Relaxed structures from a DFT study of HCHO adsorbed on hydroxylated α-Al2O3(0001), with 15.3 bridging OH per nm²

They can include metastable forms and reference structures, such as a clean host or a free molecule. Learned potentials proposed many of the starting structures, and made any amorphous part.

The free adsorbate (1 C, 2 H and 1 O atoms), relaxed in r2SCAN+rVV10:
4
pbc="F F F"
C -0.006 0.001 0.001
O 1.148 -0.255 -0.197
H -0.772 -0.792 0.116
H -0.37 1.046 0.081

A slab (49 Al, 1 C, 23 H and 85 O atoms), relaxed in r2SCAN+rVV10 with the first 35 atoms held:
158
Lattice="12.5758 0 0 -6.2879 10.891 0 0 0 24" pbc="T T F"
Al 0.001 0 5
Al 8.085 1.556 5
Al 3.594 3.112 5
Al -0.897 4.668 5
Al 7.187 6.224 5
Al 2.696 7.78 5
Al -1.796 9.335 5
O 11.002 0.59 5.137
O 1.299 1.069 5.137
O 3.871 1.453 5.137
O 6.511 2.146 5.137
O 9.383 2.625 5.137
O -0.621 3.009 5.137
O 2.019 3.702 5.137
O 4.892 4.181 5.137
O 7.464 4.565 5.137
O -2.472 5.258 5.137
O 0.401 5.737 5.137
O 2.972 6.121 5.137
O 5.612 6.814 5.137
O -4.091 7.293 5.137
O -1.519 7.677 5.137
O 1.121 8.369 5.137
O 3.994 8.848 5.137
O 6.565 9.233 5.137
O -3.37 9.925 5.137
O -0.498 10.404 5.137
O 2.074 10.789 5.137
Al 5.391 1.038 6.002
Al 0.899 2.594 6.002
Al 8.984 4.149 6.002
Al 4.492 5.705 6.002
Al 0.001 7.261 6.002
Al -4.49 8.817 6.002
Al 3.594 10.373 6.002
Al 2.695 0.52 6.281
Al 10.78 2.075 6.28
Al 6.288 3.631 6.282
Al 1.798 5.187 6.281
Al -2.694 6.742 6.281
Al 5.391 8.299 6.281
Al 0.899 9.854 6.28
O 4.275 0.065 7.282
O 6.788 0.559 7.279
O 9.597 0.933 7.278
O -0.217 1.622 7.278
O 2.298 2.115 7.277
O 5.105 2.488 7.281
O 7.867 3.177 7.281
O 10.381 3.671 7.278
O 0.614 4.045 7.277
O 3.379 4.734 7.279
O 5.891 5.227 7.279
O 8.699 5.601 7.279
O -1.114 6.289 7.28
O 1.4 6.783 7.278
O 4.209 7.156 7.279
O 6.971 7.845 7.281
O -3.092 8.339 7.28
O -0.283 8.713 7.279
O 2.479 9.4 7.28
O 4.993 9.894 7.278
O -4.773 10.267 7.28
Al -0.897 4.665 8.15
Al -1.795 9.334 8.147
Al 0.001 0 8.151
Al 8.086 1.554 8.151
Al 3.592 3.112 8.153
Al 7.187 6.223 8.151
Al 2.698 7.777 8.151
Al 5.384 1.04 8.612
Al 0.897 2.594 8.611
Al 8.979 4.149 8.611
Al 4.49 5.704 8.613
Al 0.001 7.26 8.609
Al -4.494 8.82 8.614
Al 3.593 10.372 8.611
O 8.361 0.121 9.462
O 11.185 0.476 9.465
O 1.108 0.96 9.457
O 3.866 1.672 9.47
O 6.692 2.032 9.472
O 9.196 2.52 9.465
O -0.624 3.233 9.46
O 2.205 3.595 9.457
O 4.706 4.075 9.468
O 7.463 4.789 9.465
O -2.289 5.146 9.467
O 0.213 5.632 9.465
O 2.971 6.344 9.463
O 5.797 6.701 9.469
O 8.3 7.19 9.467
O -1.52 7.9 9.46
O 1.307 8.257 9.465
O 3.808 8.743 9.466
O 6.564 9.454 9.465
O -3.187 9.813 9.482
O -0.682 10.299 9.467
Al 2.679 0.523 10.4
Al 10.782 2.071 10.384
Al 6.289 3.63 10.39
Al 1.798 5.183 10.384
Al -2.695 6.739 10.38
Al 5.392 8.297 10.39
Al 0.907 9.853 10.381
Al 12.555 0.017 10.723
Al 8.064 1.578 10.723
Al 3.569 3.128 10.727
Al -0.921 4.685 10.722
Al 7.165 6.246 10.724
Al 2.675 7.796 10.722
Al -1.808 9.345 10.711
O 6.944 0.44 11.616
H 4.841 0.631 11.608
O 9.604 1.098 11.566
O -0.425 1.544 11.618
O 2.425 2.01 11.571
H 0.332 2.155 11.633
O 5.112 2.651 11.573
O 7.663 3.098 11.629
O -2.047 3.555 11.608
O 0.62 4.214 11.564
O 3.169 4.652 11.628
O 6.041 5.111 11.612
O 8.709 5.773 11.568
O -1.318 6.211 11.625
O 1.548 6.667 11.609
H -0.554 6.813 11.637
O 4.215 7.32 11.568
O 6.763 7.765 11.63
O -2.922 8.224 11.627
O -0.267 8.874 11.56
O 2.275 9.32 11.627
O 5.139 9.778 11.609
H 3.033 9.93 11.649
O -4.771 10.45 11.588
O -2.184 10.884 11.62
H 8.418 3.711 11.651
H 3.922 5.267 11.65
H 7.507 8.39 11.666
H 7.365 0.144 12.427
H -1.651 3.268 12.435
H 6.435 4.827 12.44
H 1.943 6.375 12.434
H -2.479 7.873 12.404
H 5.529 9.508 12.444
H 9.782 1.35 12.472
H 2.589 1.811 12.499
H 5.256 2.926 12.479
H 0.792 4.452 12.474
H 8.867 6.035 12.474
H 4.387 7.574 12.474
H -0.061 9.097 12.467
H -4.657 10.756 12.496
H -2.599 9.782 13.796
C -2.592 10.88 13.888
H 4.689 0.464 13.97
O 2.668 0.622 14.033
